Relaxed structures: Fd-3m PrPt2(110) on P4/mmm TaRu(101)

1 cell of PrPt2(110) on 3 of TaRu(101), with [1-10] along [1-1-1]; the film is strained by +1.4% and −4.1% in the plane and +2.0% along its normal. The learned potential PET-MAD placed the film on the substrate, for up to three pairs of terminations. DFT then relaxed up to 6 Å on each side of the interface, with the rest of the substrate held and the rest of the film rigid, and the same atoms of each slab alone.

The interface (10 Pr, 20 Pt, 18 Ru and 18 Ta atoms), relaxed in r2SCAN+rVV10:
66
Lattice="3.0418 4.5458 0 -6.0837 4.5458 0 0 0 40.32" pbc="T T F"
Ta -3.041 3.039 7.107
Ta 0.001 3.039 7.107
Ta -3.041 7.585 7.107
Ru -4.56 5.316 7.318
Ru -1.518 5.316 7.318
Ru 1.524 5.316 7.318
Ta 0 0.764 9.358
Ru -1.523 3.041 9.371
Ru 1.519 3.041 9.371
Ta -3.042 5.31 9.358
Ta 0 5.31 9.358
Ru -1.523 7.587 9.371
Ta -3.042 2.985 11.637
Ta 0 2.985 11.637
Ru -4.563 5.258 11.637
Ru -1.521 5.258 11.637
Ru 1.521 5.258 11.637
Ta -3.042 7.531 11.637
Ru -1.532 2.926 13.771
Ru -1.522 7.535 13.757
Ta -0.146 0.556 13.932
Ru 1.49 2.753 13.907
Ta -2.946 5.164 13.934
Ta 0.015 5.149 13.98
Ta -3.068 2.477 16.082
Ru -4.591 4.893 16.091
Ta -3.014 7.152 16.11
Ta -0.1 2.529 16.178
Ru -1.534 4.736 16.261
Ru 1.442 4.677 16.347
Ru -1.475 7.032 18.23
Ru -1.59 2.405 18.277
Ru 1.472 2.393 18.295
Ta -3.099 4.902 18.333
Ta -0.027 0.193 18.433
Ta -0.08 4.706 18.68
Pt -2.771 3.681 20.453
Pt 1.726 4.006 20.509
Pr -2.008 6.65 21.286
Pr -5.166 5.748 21.506
Pt -0.605 3.958 21.841
Pt -2.021 1.598 22.007
Pt 1.707 3.749 23.192
Pt -2.98 3.911 23.151
Pr -0.696 5.592 24.463
Pr -0.59 2.119 24.556
Pt -3.657 6.126 24.589
Pt -2.151 8.421 24.581
Pt 1.656 3.845 25.947
Pt -2.909 3.852 25.943
Pt -0.627 3.85 27.345
Pr -5.206 5.543 27.347
Pt 0.899 6.123 27.342
Pr -2.122 6.701 27.345
Pt 1.674 3.836 28.75
Pt -2.926 3.859 28.753
Pr -0.536 2.136 30.1
Pr -0.72 5.564 30.1
Pt -3.676 6.122 30.241
Pt -2.145 8.387 30.205
Pt 1.911 3.671 31.942
Pt -3.183 4.056 31.972
Pt -0.632 3.841 32.63
Pt 0.876 6.127 32.556
Pr 0.685 1.136 33.188
Pr -1.979 6.6 33.166

The strained slab of Fd-3m PrPt2(110) alone (10 Pr and 20 Pt atoms), relaxed in r2SCAN+rVV10:
30
Lattice="3.0418 4.5458 0 -6.0837 4.5458 0 0 0 26.88" pbc="T T F"
Pr -1.854 6.28 6.914
Pt -3.022 3.735 7.355
Pt 1.947 3.434 7.526
Pr -5.162 5.356 8.518
Pt -0.636 3.772 8.582
Pt 0.874 6.04 8.666
Pt -2.927 3.824 10.027
Pt 1.535 3.818 10.1
Pr -0.861 5.656 11.092
Pr -0.717 2.148 11.387
Pt -2.236 8.402 11.408
Pt -3.795 6.124 11.455
Pt -2.994 3.861 12.776
Pt 1.572 3.854 12.78
Pt -0.712 3.859 14.177
Pr -5.29 5.552 14.179
Pt 0.815 6.132 14.174
Pr -2.206 6.71 14.178
Pt 1.59 3.845 15.582
Pt -3.011 3.868 15.586
Pr -0.62 2.145 16.933
Pr -0.804 5.573 16.933
Pt -2.229 8.396 17.038
Pt -3.76 6.131 17.073
Pt 1.826 3.68 18.775
Pt -3.268 4.066 18.805
Pt 0.791 6.136 19.389
Pt -0.716 3.85 19.462
Pr 0.6 1.145 20.021
Pr -2.064 6.609 19.999

The interface (10 Pr, 20 Pt, 18 Ru and 18 Ta atoms), relaxed in r2SCAN+rVV10:
66
Lattice="3.0418 4.5458 0 -6.0837 4.5458 0 0 0 40.32" pbc="T T F"
Ta -3.041 3.039 6.937
Ta 0.001 3.039 6.937
Ta -3.041 7.585 6.937
Ru -4.56 5.316 7.148
Ru -1.518 5.316 7.148
Ru 1.524 5.316 7.148
Ta 0 0.764 9.188
Ru -1.523 3.041 9.201
Ru 1.519 3.041 9.201
Ta -3.042 5.31 9.188
Ta 0 5.31 9.188
Ru -1.523 7.587 9.201
Ta -3.042 2.985 11.467
Ta 0 2.985 11.467
Ru -4.563 5.258 11.467
Ru -1.521 5.258 11.467
Ru 1.521 5.258 11.467
Ta -3.042 7.531 11.467
Ta 0.006 0.225 13.669
Ta -3.044 4.782 13.678
Ta 0.018 4.773 13.672
Ru -1.508 2.468 13.866
Ru 1.534 2.467 13.878
Ru -1.521 7.012 13.863
Ta -3.036 2.443 15.984
Ta 0.01 2.419 16.02
Ru -4.595 4.715 16.005
Ru -1.52 4.726 15.99
Ru 1.554 4.716 16.011
Ta -3.038 7.043 16.041
Ru -1.495 2.381 18.075
Ru 1.521 2.407 18.146
Ru -1.534 7.003 18.141
Ta -3.134 4.691 18.168
Ta 0.128 4.726 18.188
Ta -0.004 0.225 18.832
Pt -1.502 4.51 20.086
Pt 1.163 4.351 20.688
Pt -0.441 2.111 20.845
Pr -3.457 2.631 20.988
Pr -3.631 6.274 21.08
Pt -5.676 4.423 22.311
Pt -0.941 4.493 22.634
Pr -1.807 1.685 23.742
Pt -3.377 4.506 23.792
Pr 1.212 2.829 23.882
Pt -1.844 6.78 23.862
Pt -5.675 4.527 25.179
Pt -1.129 4.532 25.295
Pt -0.345 2.222 26.613
Pr -3.365 2.802 26.619
Pt 1.182 4.495 26.616
Pr -3.408 6.189 26.617
Pt -1.134 4.513 27.97
Pt -5.665 4.51 28.056
Pr -1.877 1.665 29.404
Pr 1.343 2.76 29.462
Pt -3.389 4.545 29.472
Pt -1.804 6.784 29.461
Pt -1.045 4.473 30.705
Pt -5.338 4.235 31.291
Pt -0.301 2.142 31.936
Pt 1.266 4.436 32.057
Pr -3.157 2.654 32.615
Pr -3.589 6.299 32.681
Pt -1.289 4.683 33.334

The strained slab of Fd-3m PrPt2(110) alone (10 Pr and 20 Pt atoms), relaxed in r2SCAN+rVV10:
30
Lattice="3.0418 4.5458 0 -6.0837 4.5458 0 0 0 26.88" pbc="T T F"
Pt -1.333 4.989 6.759
Pr -3.25 3.018 7.7
Pr -3.534 6.575 7.752
Pt 1.191 4.843 8.02
Pt -0.341 2.555 8.164
Pt -5.5 4.656 8.926
Pt -1.073 4.881 9.386
Pt -3.429 4.95 10.601
Pr -1.89 2.068 10.716
Pr 1.237 3.2 10.7
Pt -1.838 7.184 10.654
Pt -5.699 4.922 12.02
Pt -1.179 4.919 12.088
Pt -0.389 2.631 13.443
Pr -3.409 3.211 13.449
Pt 1.138 4.904 13.446
Pr -3.451 6.598 13.447
Pt -1.178 4.922 14.801
Pt -5.709 4.919 14.886
Pr -1.921 2.074 16.234
Pr 1.299 3.169 16.292
Pt -3.433 4.954 16.302
Pt -1.847 7.193 16.291
Pt -1.088 4.882 17.535
Pt -5.382 4.644 18.121
Pt -0.345 2.552 18.766
Pt 1.222 4.845 18.887
Pr -3.201 3.063 19.445
Pr -3.632 6.708 19.512
Pt -1.333 5.092 20.164

The interface (10 Pr, 20 Pt, 18 Ru and 18 Ta atoms), relaxed in r2SCAN+rVV10:
66
Lattice="3.0418 4.5458 0 -6.0837 4.5458 0 0 0 40.32" pbc="T T F"
Ta -3.041 3.039 7.09
Ta 0.001 3.039 7.09
Ta -3.041 7.585 7.09
Ru -4.56 5.316 7.301
Ru -1.518 5.316 7.301
Ru 1.524 5.316 7.301
Ta 0 0.764 9.341
Ta -3.042 5.31 9.341
Ta 0 5.31 9.341
Ru -1.523 3.041 9.354
Ru 1.519 3.041 9.354
Ru -1.523 7.587 9.354
Ta -3.042 2.985 11.62
Ta 0 2.985 11.62
Ru -4.563 5.258 11.62
Ru -1.521 5.258 11.62
Ru 1.521 5.258 11.62
Ta -3.042 7.531 11.62
Ru -1.513 7.508 13.737
Ru -1.537 2.868 13.753
Ta -0.166 0.49 13.919
Ta -2.931 5.121 13.92
Ta 0.039 5.066 13.944
Ru 1.506 2.653 13.955
Ta -3.067 2.374 16.024
Ru -4.575 4.841 16.084
Ta -2.985 7.147 16.126
Ta -0.075 2.467 16.168
Ru -1.502 4.678 16.209
Ru 1.493 4.656 16.37
Ru 1.508 2.406 18.235
Ta -3.073 4.692 18.192
Ru -1.529 6.985 18.227
Ru -1.562 2.404 18.256
Ta 0.033 0.259 18.695
Ta -0.09 4.565 18.734
Pt -0.007 2.399 20.65
Pt 1.525 4.666 20.802
Pr -2.951 2.91 20.893
Pr -3.143 6.462 20.872
Pt -5.297 4.668 22.206
Pt -0.792 4.702 22.18
Pr -1.512 1.807 23.584
Pr 1.514 2.983 23.582
Pt -3.036 4.667 23.628
Pt -1.524 6.944 23.626
Pt -5.308 4.659 25.008
Pt -0.761 4.68 24.999
Pt 0.01 2.4 26.357
Pr -3.011 2.979 26.361
Pt 1.525 4.673 26.36
Pr -3.053 6.367 26.363
Pt -5.319 4.676 27.762
Pt -0.754 4.669 27.766
Pt -3.037 4.668 29.128
Pt -1.521 6.946 29.125
Pr -1.61 1.878 29.272
Pr 1.615 2.924 29.268
Pt -5.294 4.648 30.506
Pt -0.784 4.699 30.507
Pt 0.006 2.405 31.826
Pt 1.526 4.678 31.891
Pr -2.807 2.829 32.799
Pr -3.261 6.543 32.801
Pt -5.16 4.551 33.148
Pt -0.913 4.826 33.15

The strained slab of Fd-3m PrPt2(110) alone (10 Pr and 20 Pt atoms), relaxed in r2SCAN+rVV10:
30
Lattice="3.0418 4.5458 0 -6.0837 4.5458 0 0 0 25.92" pbc="T T F"
Pr -2.9 2.862 6.881
Pr -3.221 6.458 6.868
Pt 1.511 4.649 7.228
Pt -0.022 2.385 7.327
Pt -0.961 4.818 8.046
Pt -5.149 4.51 8.079
Pt -3.039 4.637 9.69
Pt -1.532 6.92 9.67
Pr -1.577 1.797 9.795
Pr 1.565 2.948 9.794
Pt -5.306 4.643 11.106
Pt -0.777 4.656 11.107
Pt 0.007 2.379 12.486
Pr -3.014 2.957 12.49
Pt 1.522 4.652 12.489
Pr -3.057 6.345 12.492
Pt -0.758 4.647 13.895
Pt -5.323 4.654 13.891
Pt -3.041 4.646 15.257
Pt -1.525 6.924 15.254
Pr -1.614 1.857 15.401
Pr 1.611 2.902 15.397
Pt -5.298 4.626 16.635
Pt -0.788 4.677 16.636
Pt 0.002 2.384 17.955
Pt 1.522 4.656 18.02
Pr -2.811 2.807 18.928
Pr -3.265 6.521 18.93
Pt -5.164 4.529 19.277
Pt -0.916 4.804 19.279
